Relaxed structures: Ti3Tc on amorphous HfSiO4

The learned potential PET-MAD made the oxide and the electrode by melting and quenching. DFT then relaxed the atoms toward forces of 0.1 eV/Å.

A periodic stack of oxide and electrode (Hf19O76Si19Tc18Ti54), relaxed in r2SCAN:
186
Lattice="10.5 0 0 0 10.5 0 0 0 25.482" pbc="T T T"
Si 6.557 3.76 0.15
O 4.932 3.763 0.156
Si 3.338 4.073 0.186
Si 2.579 9.853 0.188
O 2.876 8.256 0.356
O 6.269 0.66 0.511
O 7.291 7.769 0.504
O 2.88 5.596 0.598
Si 9.885 10.283 0.731
O 10.159 6.109 0.762
O 1.099 10.348 0.87
O 5.093 6.726 1.025
O 3.648 0.198 1.075
Si 3.519 6.992 1.186
O 2.813 3.201 1.508
O 7.257 3.346 1.549
O 9.328 9.047 1.531
O 9.622 1.126 1.631
Si 5.201 0.317 1.684
O 0.15 3.403 1.988
O 5.728 9.426 2.308
Hf 1.09 1.401 2.442
Hf 7.552 8.638 2.353
Hf 0.073 5.378 2.524
Hf 8.81 2.775 2.633
O 5.137 1.514 2.796
O 3.236 7.154 2.752
Si 2.901 3.7 3.064
O 1.917 4.929 3.461
O 4.317 4.256 3.624
O 1.536 10.481 3.612
O 9.055 4.557 3.659
O 0.166 6.96 3.736
O 7.996 10.111 3.745
O 2.395 2.347 3.77
O 10.251 1.847 4.048
O 7.785 7.475 3.986
O 7.664 2.147 4.254
Hf 5.569 2.672 4.347
Hf 3.331 6.277 4.511
O 3.97 9.736 4.559
Si 7.712 0.607 4.928
Hf 2.779 0.651 5.027
O 6.542 4.23 5.321
Si 0.363 7.048 5.31
O 4.996 7.138 5.262
Si 8.114 7.765 5.529
O 6.212 0.661 5.554
Si 10.243 1.626 5.646
O 4.17 2.12 5.602
O 1.941 7.324 5.635
Hf 8.575 4.503 5.798
O 9.725 8.129 5.905
Hf 5.207 9.127 5.888
O 8.962 0.622 6.043
O 10.43 5.658 6.058
O 1.114 1.008 6.259
O 7.777 6.366 6.336
O 7.26 8.877 6.323
O 9.785 2.983 6.38
O 3.573 5.245 6.351
Hf 5.633 5.603 6.593
Ti 5.047 1.423 7.302
Ti 2.93 7.402 7.602
Ti 0.207 5.559 8.091
Ti 9.922 8.673 8.086
Ti 1.878 0.694 8.2
Ti 3.267 4.413 8.188
Ti 8.995 0.994 8.335
Tc 4.178 9.823 8.335
Tc 8.677 3.579 8.483
Ti 6.626 9.055 8.534
Ti 7.979 6.015 8.568
Ti 6.176 3.715 8.944
Tc 5.319 6.762 8.967
Tc 6.663 1.183 9.237
Tc 1.597 8.655 9.184
Tc 3.822 2.192 9.344
Tc 0.647 2.428 9.538
Ti 1.946 6.17 10.068
Ti 0.158 0.066 10.388
Ti 9.772 7.174 10.383
Ti 3.861 8.222 10.449
Ti 9.909 4.515 10.587
Ti 8.326 9.658 10.642
Ti 8.284 2.207 10.819
Ti 4.569 5.129 10.765
Ti 2.407 3.58 10.912
Tc 7.276 4.866 10.902
Ti 6.699 7.426 10.88
Ti 2.848 0.487 11.089
Ti 5.701 10.339 11.143
Ti 5.277 2.569 11.46
Ti 1.439 8.384 11.871
Ti 0.532 2.422 12.3
Tc 3.145 6.382 12.648
Ti 8.359 6.059 12.836
Tc 9.397 8.371 12.78
Ti 0.818 5.499 12.904
Ti 4.017 9.138 13.086
Ti 7.725 0.916 13.199
Tc 9.025 3.439 13.247
Ti 6.857 8.812 13.191
Ti 5.446 6.228 13.295
Ti 0.051 10.428 13.278
Ti 3.589 3.871 13.389
Tc 5.145 1.093 13.488
Ti 6.596 3.705 13.676
Ti 2.547 1.077 13.952
Tc 1.872 8.398 14.346
Ti 10.245 7.265 14.97
Ti 1.334 3.411 15.137
Ti 8.703 9.63 15.192
Ti 9.792 1.724 15.298
Ti 2.805 5.887 15.347
Ti 9.031 4.618 15.411
Ti 7.372 7.156 15.375
Ti 4.611 7.885 15.416
Ti 4.336 2.473 15.629
Ti 6.117 10.348 15.579
Ti 7.172 2.356 15.927
Tc 3.569 10.207 15.923
Ti 5.514 4.95 16.014
Tc 0.472 10.253 16.073
Tc 0.922 5.379 16.58
Ti 1.93 8.264 16.758
Ti 2.243 1.259 17.162
Tc 6.995 8.832 17.322
Tc 4.942 6.765 17.431
Ti 9.246 8.071 17.362
Ti 8.417 0.469 17.733
Ti 2.874 4.079 17.664
Ti 5.427 1.589 17.875
Hf 10.335 3.007 17.895
Ti 4.51 9.18 17.932
O 8.851 4.192 18.476
O 1.709 2.426 18.835
O 9.116 6.838 18.974
O 9.708 1.368 19.058
O 6.663 5.529 19.215
Si 8.259 5.4 19.297
O 3.411 3.947 19.703
O 5.678 2.499 19.811
O 7.562 0.707 19.99
Si 2.338 2.861 20.323
Hf 5.231 4.66 20.305
Si 9.03 1.293 20.53
Si 9.563 7.006 20.587
Si 6.195 1.244 20.749
O 5.093 0.067 20.839
O 0.634 7.09 20.806
O 8.829 5.535 20.88
O 2.931 1.681 21.241
O 8.944 2.776 21.166
O 1.299 3.708 21.215
O 8.772 8.239 21.235
O 9.669 0.3 21.588
O 4.275 5.964 21.569
O 6.298 7.666 21.683
O 1.68 9.638 21.798
O 6.413 4.461 21.855
O 6.768 1.758 22.2
Hf 3.549 10.486 22.193
Si 4.957 7.157 22.424
Hf 1.72 7.659 22.357
Si 7.659 8.164 22.438
O 3.757 8.294 22.432
Hf 7.937 3.626 22.612
Hf 0.987 3.775 23.149
O 7.344 9.555 23.165
Hf 0.298 10.493 23.155
O 1.217 5.937 23.393
O 0.53 1.912 23.477
O 8.246 7.045 23.455
O 4.794 0.487 23.626
O 9.574 4.511 23.589
O 0.304 8.285 23.637
Hf 6.632 0.685 24.028
O 5.386 6.942 23.983
O 2.334 10.257 24.135
O 2.592 3.633 24.345
Hf 9.948 6.47 24.322
O 7.169 2.813 24.428
O 9.429 10.492 24.707
O 6.989 5.276 25.248
Si 6.249 6.737 25.36

A periodic stack of oxide and electrode (Hf19O76Si19Tc18Ti54), relaxed in r2SCAN:
186
Lattice="10.5 0 0 0 10.5 0 0 0 25.6085" pbc="T T T"
O 9.171 8.167 0.1
O 5.249 6.856 0.2
Hf 6.117 3.228 0.371
O 10.245 0.286 0.49
O 6.232 1.145 0.487
O 6.102 9.196 0.704
O 2.836 6.272 0.818
O 3.875 10.442 0.835
O 1.722 8.484 0.889
Hf 1.937 0.242 1.016
O 4.44 4.389 1.209
O 9.199 5.939 1.246
Si 5.406 0.022 1.354
Si 5.672 7.791 1.409
O 2.296 1.954 1.771
Si 9.78 0.456 2.095
O 0.755 4.309 2.122
Hf 9.334 3.964 2.157
O 6.945 7.271 2.211
O 9.402 1.994 2.314
O 6.956 3.553 2.315
Hf 2.662 3.76 2.318
O 8.653 9.84 2.325
Hf 8.763 7.863 2.352
O 4.432 8.034 2.44
Hf 2.37 7.418 2.645
O 0.706 10.474 2.759
O 5.495 0.062 2.952
O 0.386 7.407 3.301
O 4.522 3.042 3.381
Si 6.009 3.744 3.627
O 3.145 5.808 3.57
O 5.751 5.333 3.838
O 2.606 8.98 3.811
O 8.996 4.525 4.035
O 2.175 3.294 4.29
O 8.649 7.844 4.33
Hf 4.569 9.349 4.272
Si 4.436 5.865 4.617
Si 10.159 7.596 4.806
O 3.454 0.632 5.023
Hf 1.54 10.306 4.974
O 0.439 1.452 5.064
O 6.237 3.114 5.129
O 4.771 7.38 5.083
Hf 4.102 2.604 5.403
Si 1.179 2.801 5.467
Si 9.439 4.854 5.546
O 0.357 8.785 5.639
O 10.249 6.243 5.661
O 4.054 4.795 5.804
O 5.587 9.748 5.929
O 0.057 3.786 6.096
O 2.349 2.647 6.607
O 8.36 4.741 6.769
O 5.039 1.768 7.048
Ti 5.46 8.009 6.986
Ti 6.53 0.329 7.243
Ti 3.75 10.394 7.216
Tc 9.147 0.719 7.432
Hf 6.538 3.537 7.402
Ti 3.664 5.308 7.748
Ti 0.741 9.32 7.702
Ti 9.501 3.309 8.094
Ti 2.153 2.476 8.558
Ti 8.354 6.064 8.551
Ti 3.188 7.938 8.63
Ti 8.483 9.317 8.769
Ti 5.7 6.34 9.204
Ti 7.753 1.58 9.326
Ti 4.852 1.68 9.257
Ti 5.455 9.274 9.361
Ti 0.027 1.031 9.512
Tc 4.402 4.176 9.782
Ti 2.526 10.372 9.756
Ti 0.233 7.508 9.961
Ti 7.275 4.035 10.131
Ti 1.925 5.061 10.113
Tc 10.097 3.316 10.48
Tc 3.834 6.825 10.827
Tc 9.997 9.604 10.923
Tc 6.819 10.428 10.938
Ti 7.888 7.639 10.99
Ti 2.46 2.49 11.088
Ti 9.469 5.486 11.474
Tc 5.682 2.496 11.704
Ti 4.08 0.347 11.929
Ti 8.8 1.258 11.954
Ti 6.059 5.657 11.976
Ti 2.302 8.258 12.021
Ti 5.649 8.533 12.206
Ti 1.252 0.451 12.294
Ti 3.692 4.408 12.498
Tc 1.413 5.79 12.477
Ti 0.378 3.287 12.917
Ti 7.763 3.692 12.913
Ti 10.119 7.964 12.872
Tc 8.122 9.49 13.268
Ti 6.256 0.938 13.623
Ti 3.037 1.921 13.93
Ti 4.149 6.874 13.982
Ti 7.453 7.1 13.977
Tc 8.647 1.826 14.306
Ti 2.979 9.659 14.414
Ti 9.711 5.274 14.469
Ti 5.599 4.492 14.661
Ti 10.393 10.423 14.679
Tc 5.483 9.094 14.778
Ti 2.057 4.493 14.891
Ti 1.53 7.264 14.949
Tc 9.564 7.983 15.49
Ti 7.706 9.655 15.809
Ti 0.033 2.76 15.903
Tc 3.828 2.91 15.912
Ti 4.802 0.553 16.121
Tc 7.764 4.437 16.242
Ti 7.216 2.09 16.253
Ti 5.858 6.917 16.301
Tc 3.522 5.838 16.669
Tc 1.176 9.177 16.667
Tc 0.307 5.207 16.78
Tc 9.635 0.774 16.854
Ti 2.106 0.94 16.907
Ti 3.515 8.673 17.055
Ti 8.609 6.476 17.16
Ti 5.308 4.204 17.426
Ti 2.184 3.88 17.933
Ti 1.15 7.086 17.906
Si 4.305 1.554 18.328
Ti 8.759 3.356 18.254
O 2.609 1.798 18.831
Si 3.774 6.64 18.855
O 4.893 3.069 19.015
O 4.072 8.364 19.102
O 2.149 6.676 19.694
O 4.889 0.752 19.838
O 4.81 6.051 20.016
O 7.77 2.731 20.079
O 1.943 4.075 20.062
Hf 5.736 2.524 20.744
Si 1.641 5.522 20.749
Hf 4.411 9.475 20.721
Hf 2.044 2.092 20.806
O 0.101 1.904 20.96
O 7.253 5.805 21.101
O 2.482 0.098 21.271
O 0.123 5.702 21.253
O 6.265 9.017 21.264
O 8.627 10.306 21.335
Si 5.671 5.803 21.354
Hf 8.768 1.766 21.547
O 3.917 2.413 21.695
O 5.422 4.271 21.877
O 3.122 8.221 21.879
O 2.66 5.664 22.025
Si 7.726 9.129 21.963
O 8.631 7.814 22.139
O 6.628 1.431 22.235
Hf 8.884 5.847 22.186
O 5.077 6.768 22.528
O 1.866 2.884 22.848
O 8.848 3.62 22.811
Si 3.459 6.87 22.868
Hf 2.327 9.796 23.043
O 4.362 10.185 23.166
Hf 3.925 3.665 23.328
O 0.4 9.407 23.502
O 7.483 9.611 23.592
O 8.916 1.343 23.828
Hf 5.919 0.54 23.854
O 2.745 7.904 24.14
O 3.487 5.673 24.158
O 8.755 5.928 24.173
O 5.096 2.311 24.291
Si 9.093 2.925 24.273
Si 1.579 2.558 24.407
Hf 9.374 9.873 24.507
O 1.87 0.918 24.61
O 5.519 4.631 24.695
O 0.1 3.054 24.879
O 0.612 6.527 25.005
O 2.731 3.414 25.107
Si 9.524 6.587 25.386
Si 1.966 7.259 25.428
O 8.117 3.36 25.507
Si 4.37 5.524 25.584

A periodic stack of oxide and electrode (Hf19O76Si19Tc18Ti54), relaxed in r2SCAN:
186
Lattice="10.5 0 0 0 10.5 0 0 0 25.7113" pbc="T T T"
O 3.848 9.585 0.027
O 9.289 3.048 0.232
Si 8.913 8.546 0.447
O 1.842 2.764 0.582
O 8.579 10.14 0.599
Hf 7.517 3.688 0.699
O 1.293 0.063 0.81
O 4.227 1.426 1.114
O 5.682 6.943 1.139
O 2.579 7.567 1.149
Hf 0.106 4 1.303
O 7.086 1.755 1.605
Si 7.56 0.17 1.738
O 5.807 4.118 1.849
Hf 4.625 8.643 1.818
O 6.207 9.769 1.805
O 8.874 7.791 1.877
Hf 2.085 1.369 2.047
O 8.736 4.835 1.964
O 0.652 5.874 2.395
Si 2.093 6.65 2.413
O 3.21 9.961 2.71
Hf 5.252 2.215 2.786
O 0.523 2.574 2.771
O 3.307 5.673 2.835
O 8.427 10.447 3.108
Hf 5.356 5.629 3.216
Hf 9.155 6.441 3.249
O 3.328 2.389 3.498
O 1.015 0.182 3.622
O 4.724 7.698 3.554
O 1.84 7.853 3.581
Si 2.107 9.499 3.809
O 7.212 6.335 3.888
O 5.641 0.835 4.047
O 5.915 3.563 4.272
O 8.568 2.733 4.36
O 9.358 8.147 4.545
Si 8.572 9.569 4.464
Hf 10.304 1.744 4.599
Si 7.199 3.049 5.15
O 7.111 9.252 5.102
O 9.783 5.502 5.154
O 5.054 5.985 5.348
O 2.706 9.418 5.294
O 9.337 0.136 5.397
Hf 3.35 7.365 5.382
Hf 2.861 2.796 5.512
O 2.861 4.902 5.489
O 0.789 3.223 5.657
Hf 6.566 7.336 5.719
Hf 5.561 0.076 5.923
O 6.879 1.777 6.12
O 7.466 4.336 6.119
O 4.951 8.547 6.108
O 3.865 1.208 6.244
O 1.413 7.236 6.204
Si 8.786 5.189 6.397
Hf 1.131 5.175 6.477
O 8.216 6.641 6.894
Ti 10.216 7.988 6.917
Ti 2.186 10.319 7.109
Ti 4.243 5.168 7.151
Tc 10.213 0.174 7.353
O 9.714 4.481 7.543
Ti 0.514 2.517 7.664
Ti 7.707 1.321 7.843
Ti 4.866 8.061 8.084
Ti 4.173 1.974 8.161
Ti 2.139 7.253 8.165
Ti 7.026 6.537 8.708
Tc 5.78 0.104 8.868
Ti 7.771 9.21 8.881
Ti 2.466 4.192 9.089
Tc 1.868 1.093 9.22
Ti 9.003 3.651 9.344
Ti 0.101 5.963 9.409
Ti 0.407 9.069 9.353
Tc 5.046 4.559 9.634
Ti 9.649 0.994 9.935
Ti 3.499 9.575 9.871
Ti 6.482 2.607 10.019
Ti 3.811 6.578 10.261
Tc 7.622 5.131 10.815
Ti 3.892 1.984 10.908
Ti 0.888 2.816 10.939
Ti 8.708 7.6 10.933
Ti 5.894 8.034 10.956
Ti 6.952 0.268 11.198
Ti 1.227 7.55 11.487
Ti 1.788 10.427 11.659
Tc 9.684 9.818 11.826
Ti 8.56 2.709 11.942
Ti 2.362 4.85 11.886
Ti 5.206 4.175 12.1
Ti 9.889 5.265 12.091
Tc 3.305 7.587 12.572
Tc 6.95 9.003 12.906
Ti 7.059 6.248 13.029
Ti 4.316 10.341 13.012
Tc 5.937 1.668 13.107
Ti 0.236 1.253 13.31
Ti 2.874 2.512 13.316
Ti 9.563 8.065 13.646
Tc 0.055 3.725 13.761
Ti 8.253 0.423 13.901
Ti 7.368 3.404 14.232
Ti 1.274 6.21 14.201
Ti 1.882 9.037 14.25
Ti 3.984 5.126 14.366
Ti 4.922 7.8 14.373
Tc 2.198 1.005 15.093
Ti 9.025 5.407 15.061
Ti 6.012 10.189 15.262
Tc 7.639 7.982 15.418
Ti 4.885 2.517 15.474
Tc 2.18 3.93 15.455
Tc 10.058 10.269 15.45
Ti 6.298 5.54 15.6
Ti 10.067 2.414 15.812
Tc 0.11 7.649 16
Tc 7.478 1.518 16.14
Tc 3.894 9.675 16.204
Ti 2.858 7.188 16.306
Ti 0.599 5.257 16.824
Ti 1.491 10.126 16.939
Ti 7.634 3.689 17.096
Ti 5.779 7.966 17.117
Ti 8.364 9.86 17.228
Tc 3.231 2.019 17.329
Ti 3.955 4.438 17.259
Ti 8.351 6.77 17.441
Ti 5.285 0.734 17.716
O 6.946 7.504 18.699
O 0.485 4.512 18.758
O 3.029 3.559 19.092
O 8.314 4.021 19.211
Si 9.469 5.274 19.21
O 8.12 9.847 19.304
O 5.764 0.69 19.655
Si 1.726 4.285 19.793
O 5.928 3.485 19.949
Si 7.301 0.438 20.172
Hf 4.416 2.273 20.163
O 2.24 5.686 20.387
O 8.027 1.815 20.483
Si 7.466 3.348 20.454
Hf 7.525 8.097 20.505
O 9.794 5.289 20.826
O 1.133 3.34 20.974
O 2.056 8.208 21.024
O 2.519 1.241 21.462
O 7.164 9.99 21.545
Si 2.148 6.714 21.626
O 6.035 7.311 21.565
O 9.044 7.603 21.637
O 3.56 3.457 21.907
O 7.658 3.901 21.93
O 5.507 1.794 22.042
Hf 2.58 9.797 22.019
Si 2.102 2.704 22.084
Si 9.742 6.226 22.137
O 4.43 9.486 22.441
O 3.545 6.578 22.491
O 0.826 6.414 22.554
Si 5.145 6.67 22.739
O 5.779 5.13 22.945
Hf 5.849 0.127 23.002
O 8.777 5.577 23.301
Si 7.404 4.653 23.404
Hf 4.868 3.215 23.494
O 1.549 2.852 23.582
O 1.76 9.536 23.678
O 4.137 1.368 24.161
O 5.446 7.296 24.213
O 6.861 3.27 24.268
O 3.575 4.067 24.696
Si 2.023 3.683 24.946
O 6.095 0.204 24.978
O 7.123 5.417 25.15
O 7.678 7.964 25.271
O 1.016 4.853 25.396
Si 6.481 6.904 25.421
Si 4.575 0.53 25.506
O 10.341 8.297 25.482
Hf 1.679 8.987 25.563
